Relaxed surfaces of CoTeO3 (Pbca)

Miller indices refer to the conventional cell with roughly a = 7.4 Å, b = 6.4 Å, c = 12.3 Å. A slab's termination, or an adsorbate's site, needn't be the most stable one. Unless it was free, the lattice is the bulk crystal's, which may come from another functional.

A (100) slab (16 Co, 48 O and 16 Te atoms), relaxed in r2SCAN:
80
Lattice="6.3133 0 0 0 12.3696 0 0 0 27.4908" pbc="T T F"
O 3.47 5.084 7.246
O 6.005 11.263 7.241
Te 5.856 1.868 7.804
Co 5.32 5.17 7.815
Te 3.619 8.053 7.811
Co 4.155 11.353 7.81
O 4.191 0.943 7.906
O 5.285 7.129 7.916
O 1.803 2.85 8.058
O 1.359 9.033 8.062
O 0.906 5.53 8.166
O 2.255 11.714 8.16
O 5.18 3.404 8.647
Te 2.428 4.516 8.69
O 4.294 9.591 8.651
Te 0.732 10.702 8.688
Co 2.491 1.2 8.911
Co 0.673 7.385 8.922
O 0.254 1.05 9.368
O 2.907 7.238 9.376
O 3.332 1.113 10.692
O 6.138 7.296 10.701
Co 5.421 1.046 11.001
Co 4.051 7.231 11.01
Te 5.824 4.321 11.474
O 4.189 5.311 11.543
Te 3.643 10.507 11.474
O 5.278 11.497 11.538
O 1.88 3.329 11.779
O 1.275 9.515 11.784
O 0.953 0.697 12.058
O 5.099 2.706 12.083
O 2.204 6.883 12.066
O 4.369 8.894 12.087
Te 2.538 1.669 12.349
Te 0.619 7.854 12.357
Co 2.511 5.019 12.623
Co 0.64 11.206 12.621
O 0.187 5.018 13.107
O 2.971 11.208 13.107
O 3.342 5.023 14.383
O 6.127 11.203 14.384
Co 5.673 5.021 14.869
Co 3.802 11.204 14.868
Te 5.694 1.67 15.134
Te 3.775 7.853 15.142
O 4.11 0.699 15.424
O 1.944 2.71 15.404
O 5.36 6.882 15.432
O 1.214 8.89 15.407
O 5.038 3.33 15.707
O 4.434 9.514 15.712
O 2.124 11.496 15.948
Te 2.67 4.322 16.016
O 1.035 5.312 15.953
Te 0.489 10.505 16.016
Co 2.263 1.047 16.481
Co 0.892 7.231 16.49
O 0.175 1.111 16.79
O 2.982 7.297 16.798
O 3.406 1.053 18.114
O 6.06 7.235 18.122
Co 5.641 1.201 18.569
Co 3.823 7.385 18.58
O 2.019 3.406 18.84
Te 5.581 4.517 18.803
O 1.133 9.588 18.844
Te 3.885 10.701 18.8
O 4.058 5.529 19.331
O 5.407 11.715 19.325
O 4.954 2.848 19.429
O 4.511 9.035 19.433
O 1.029 0.945 19.574
O 2.123 7.128 19.585
Te 2.694 1.868 19.679
Co 2.158 5.168 19.68
Te 0.457 8.052 19.686
Co 0.993 11.355 19.675
O 0.309 5.079 20.25
O 2.843 11.269 20.245

A (010) slab (16 Co, 48 O and 16 Te atoms), relaxed in r2SCAN:
80
Lattice="7.2784 0 0 0 12.3696 0 0 0 27.2848" pbc="T T F"
O 5.027 1.359 7.117
O 1.39 4.825 7.117
Te 3.357 1.768 7.811
Te 6.997 4.417 7.81
O 3.617 6.889 8.215
O 7.254 11.665 8.214
Co 6.475 1.051 8.293
Co 2.837 5.134 8.293
O 0.18 2.751 8.563
O 3.821 3.433 8.565
O 0.052 8.909 9.077
O 3.691 9.645 9.077
O 3.452 0.709 9.379
O 7.093 5.476 9.378
Te 3.168 7.959 9.684
Te 6.805 10.594 9.683
Co 6.539 7.317 9.848
Co 2.898 11.236 9.848
O 6.165 1.123 10.329
O 2.528 5.063 10.329
O 4.767 7.419 10.663
O 1.126 11.136 10.661
Te 0.517 1.786 11.081
Te 4.158 4.398 11.081
Co 4.527 1.062 11.372
Co 0.89 5.122 11.372
O 0.298 6.984 11.501
O 3.935 11.569 11.501
O 3.517 2.749 11.716
O 7.157 3.435 11.716
O 3.343 8.978 12.414
O 6.983 9.574 12.414
O 0.298 0.825 12.691
O 3.939 5.358 12.692
Co 4.398 7.298 12.711
Co 0.758 11.255 12.71
Te 0.419 8.003 13.113
Te 4.057 10.55 13.113
O 4.847 1.1 13.463
O 1.21 5.083 13.463
O 6.071 7.285 13.821
O 2.429 11.268 13.822
Te 3.22 1.819 14.172
Te 6.861 4.365 14.172
Co 6.519 1.113 14.574
Co 2.882 5.07 14.574
O 3.341 7.01 14.594
O 6.979 11.543 14.593
O 0.296 2.793 14.871
O 3.935 3.39 14.871
O 0.122 8.934 15.569
O 3.76 9.62 15.569
O 3.341 0.799 15.784
O 6.983 5.384 15.784
Co 6.39 7.247 15.913
Co 2.749 11.306 15.913
Te 3.122 7.971 16.204
Te 6.76 10.582 16.204
O 6.15 1.235 16.622
O 2.514 4.951 16.623
O 4.753 7.308 16.956
O 1.111 11.248 16.955
Co 4.378 1.133 17.437
Co 0.741 5.052 17.437
Te 0.472 1.775 17.601
Te 4.113 4.409 17.602
O 0.187 6.893 17.906
O 3.825 11.66 17.907
O 3.587 2.724 18.208
O 7.227 3.46 18.207
O 3.459 8.936 18.721
O 7.097 9.618 18.72
Co 4.443 7.236 18.992
Co 0.802 11.319 18.992
O 0.022 0.704 19.07
O 3.664 5.48 19.071
Te 0.282 7.953 19.474
Te 3.921 10.602 19.475
O 5.89 7.544 20.168
O 2.249 11.01 20.168

A (201) slab (24 Co, 72 O and 24 Te atoms), relaxed in r2SCAN with the first 55 atoms held:
120
Lattice="6.3133 0 0 0 25.7876 0 0 0 27.4131" pbc="T T F"
Te 0.597 8.811 11.491
Te 5.716 5.109 11.635
O 4.116 6.114 11.571
O 2.197 7.806 11.555
O 3.356 1.772 11.884
O 0.959 19.139 12.014
Co 0.878 21.12 12.044
O 1.898 4.246 12.139
Co 5.435 1.83 12.218
O 1.898 16.515 12.323
Te 5.716 15.516 12.367
O 2.957 21.252 12.358
O 6.114 12.524 12.514
O 5.055 17.26 12.549
Te 2.559 18.259 12.505
O 5.055 3.742 12.733
Co 2.278 6.157 12.653
Co 4.035 12.655 12.827
O 4.116 14.636 12.857
O 0.199 6.216 12.988
Te 2.559 2.878 13.237
O 5.354 0.181 13.317
O 0.959 1.873 13.301
Te 3.754 24.964 13.381
O 6.114 21.626 13.63
O 2.197 13.205 13.76
Co 2.278 15.187 13.79
O 1.258 24.1 13.884
Co 4.035 21.685 13.964
Te 3.754 9.583 14.112
O 1.258 10.582 14.068
O 0.199 15.318 14.103
O 3.356 6.59 14.26
O 4.415 11.327 14.295
Te 0.597 12.326 14.25
Co 0.878 0.224 14.399
O 4.415 23.596 14.478
Co 5.435 6.722 14.573
O 5.354 8.703 14.603
O 2.957 0.283 14.733
O 2.197 21.727 15.046
Te 0.597 22.732 14.982
Te 5.716 19.03 15.126
O 4.116 20.035 15.062
O 3.356 15.692 15.375
O 0.959 7.272 15.506
Co 0.878 9.253 15.536
O 1.898 18.167 15.63
Co 5.435 15.751 15.71
O 1.898 4.648 15.814
O 2.957 9.385 15.849
Te 5.716 3.649 15.858
O 6.114 0.657 16.005
O 5.055 5.394 16.04
Te 2.559 6.392 15.996
Te 3.954 7.893 7.235
O 3.601 4.658 7.341
O 5.51 6.813 7.587
Co 5.456 4.838 7.847
O 4.622 9.468 7.803
O 1.036 5.186 8.208
O 1.944 2.58 8.729
Co 0.862 7.094 8.669
O 2.864 7.472 8.788
Te 5.78 1.614 8.892
Te 2.614 4.317 8.9
O 5.15 3.376 9.144
O 5.99 24.547 9.185
O 4.147 0.812 9.372
Co 4.102 24.674 9.68
Te 3.926 11.195 9.864
O 5.497 12.175 9.963
O 2.238 25.091 10.054
Co 2.32 1.311 10.243
O 6.101 7.644 10.194
O 1.268 10.098 10.34
Co 3.995 7.819 10.485
O 0.266 1.446 10.616
Te 3.751 21.47 10.64
O 1.308 22.459 10.568
Te 0.671 24.207 10.75
O 4.429 9.721 10.944
O 3.481 18.672 10.908
Co 0.855 11.902 10.952
O 4.398 23.212 10.96
O 5.406 20.65 11.061
O 2.901 12.145 11.23
Co 5.411 18.76 11.382
Co 2.251 20.03 15.855
Co 4.006 0.923 16.199
O 5.007 17.651 16.2
O 0.303 20.171 16.311
O 4.104 2.834 16.369
Te 2.586 16.805 16.727
O 0.953 15.848 16.766
Te 3.786 13.115 16.891
O 5.357 14.211 16.994
O 6.063 9.703 17.135
O 1.504 24.418 17.052
O 1.188 12.135 17.245
O 2.348 1.298 17.298
Co 2.298 3.32 17.344
Co 3.972 9.875 17.486
Co 0.912 14.073 17.537
Te 0.813 0.196 17.612
O 0.202 3.426 17.583
O 4.454 11.74 17.985
O 2.796 14.194 18.059
Te 0.539 10.848 18.447
O 2.173 9.896 18.507
Te 5.659 7.215 18.643
O 4.095 8.309 18.772
O 3.472 3.74 18.958
O 1.926 6.143 19.036
Co 5.532 4.087 19.162
Co 2.243 8.115 19.301
O 5.038 5.859 19.778
O 0.365 8.289 19.791
O 0.874 3.758 20.165
Te 2.431 4.765 20.21
